Relaxed structures from a DFT study of the bcc Mo(110) / B32 LiAl(110) junction

They can include metastable forms and reference structures, such as a clean host or a free molecule. Learned potentials proposed many of the starting structures, and made any amorphous part.

The stack (10 Al, 10 Li and 20 Mo atoms), relaxed in r2SCAN under constraints:
40
Lattice="4.4708 0 0 0 6.3226 0 0 0 34" pbc="T T F"
Mo 2.235 0 6.5
Mo 0 1.581 6.5
Mo 2.235 3.161 6.5
Mo 0 4.742 6.5
Mo 0 0 8.721
Mo 2.235 1.581 8.721
Mo 0 3.161 8.721
Mo 2.235 4.742 8.721
Mo 2.235 0.003 10.943
Mo 0 4.74 10.943
Mo 4.47 1.579 10.951
Mo 2.235 3.164 10.951
Mo 4.47 0.01 13.15
Mo 2.235 1.581 13.181
Mo 4.47 3.161 13.181
Mo 2.235 4.732 13.15
Mo 4.47 4.759 15.312
Mo 2.234 6.306 15.312
Mo 4.47 1.553 15.393
Mo 2.234 3.189 15.393
Al 2.234 1.505 17.499
Al 4.468 3.237 17.499
Li 2.234 4.801 17.641
Li 4.47 6.263 17.641
Li 4.469 1.62 19.824
Li 2.232 3.121 19.823
Al 2.234 0.026 19.852
Al 4.468 4.716 19.852
Al 2.231 1.574 22.11
Al 4.47 3.167 22.109
Li 2.235 4.744 22.095
Li 4.466 6.319 22.095
Li 4.467 1.581 24.375
Li 2.232 3.16 24.375
Al 4.467 4.741 24.375
Al 2.232 6.322 24.375
Al 2.232 1.58 26.621
Al 4.467 3.16 26.621
Li 2.232 4.742 26.621
Li 4.467 6.321 26.621

The stack (10 Al, 10 Li and 20 Mo atoms), relaxed in r2SCAN under constraints:
40
Lattice="4.4708 0 0 0 6.3226 0 0 0 34" pbc="T T F"
Mo 2.235 0 6.5
Mo 0 1.581 6.5
Mo 2.235 3.161 6.5
Mo 0 4.742 6.5
Mo 0 0 8.721
Mo 2.235 1.581 8.721
Mo 0 3.161 8.721
Mo 2.235 4.742 8.721
Mo 0 1.58 10.943
Mo 2.235 3.162 10.945
Mo 2.236 0 10.95
Mo 0 4.74 10.951
Mo 2.235 1.578 13.147
Mo 4.47 3.169 13.153
Mo 2.235 4.739 13.184
Mo 0 6.321 13.18
Mo 4.468 1.577 15.3
Mo 2.234 3.155 15.324
Mo 2.234 0.036 15.387
Mo 4.47 4.709 15.402
Al 0.006 0.062 17.459
Al 2.236 4.686 17.514
Li 0.001 3.041 17.608
Li 2.242 1.626 17.679
Li 4.441 4.629 19.817
Al 4.444 1.421 19.876
Li 2.212 3.091 19.93
Al 2.205 6.162 19.867
Li 2.208 1.41 22.123
Al 4.445 3.017 22.128
Li 4.449 6.173 22.13
Al 2.213 4.609 22.153
Al 4.443 1.43 24.409
Li 2.208 3.011 24.409
Li 4.443 4.59 24.409
Al 2.208 6.172 24.409
Li 2.208 1.429 26.654
Al 4.443 3.011 26.654
Al 2.208 4.591 26.654
Li 4.443 6.173 26.654

One of the parted halves (20 Mo atoms), relaxed in r2SCAN with the first 8 atoms held:
20
Lattice="4.4708 0 0 0 6.3226 0 0 0 34" pbc="T T F"
Mo 2.235 0 6.5
Mo 0 1.581 6.5
Mo 2.235 3.161 6.5
Mo 0 4.742 6.5
Mo 0 0 8.721
Mo 2.235 1.581 8.721
Mo 0 3.161 8.721
Mo 2.235 4.742 8.721
Mo 2.235 0 10.945
Mo 0 1.58 10.945
Mo 2.235 3.162 10.945
Mo 0 4.742 10.945
Mo 4.47 0 13.182
Mo 2.235 1.58 13.182
Mo 0 3.161 13.182
Mo 2.235 4.742 13.182
Mo 2.235 0 15.289
Mo 4.47 1.58 15.288
Mo 2.235 3.161 15.289
Mo 0 4.742 15.289

One of the parted halves (10 Al and 10 Li atoms), relaxed in r2SCAN with the first 8 atoms held:
20
Lattice="4.4708 0 0 0 6.3226 0 0 0 34" pbc="T T F"
Li 4.467 1.581 24.375
Li 2.232 3.16 24.375
Al 4.467 4.741 24.375
Al 2.232 6.322 24.375
Al 2.232 1.58 26.621
Al 4.467 3.16 26.621
Li 2.232 4.742 26.621
Li 4.467 6.321 26.621
Li 4.463 0.096 17.427
Li 2.227 4.644 17.425
Al 2.227 1.67 17.657
Al 4.463 3.07 17.658
Al 4.463 4.743 19.801
Al 2.232 6.32 19.8
Li 4.466 1.563 19.894
Li 2.229 3.177 19.893
Al 2.227 1.568 22.108
Al 0 3.172 22.108
Li 2.234 4.757 22.097
Li 4.464 6.306 22.098
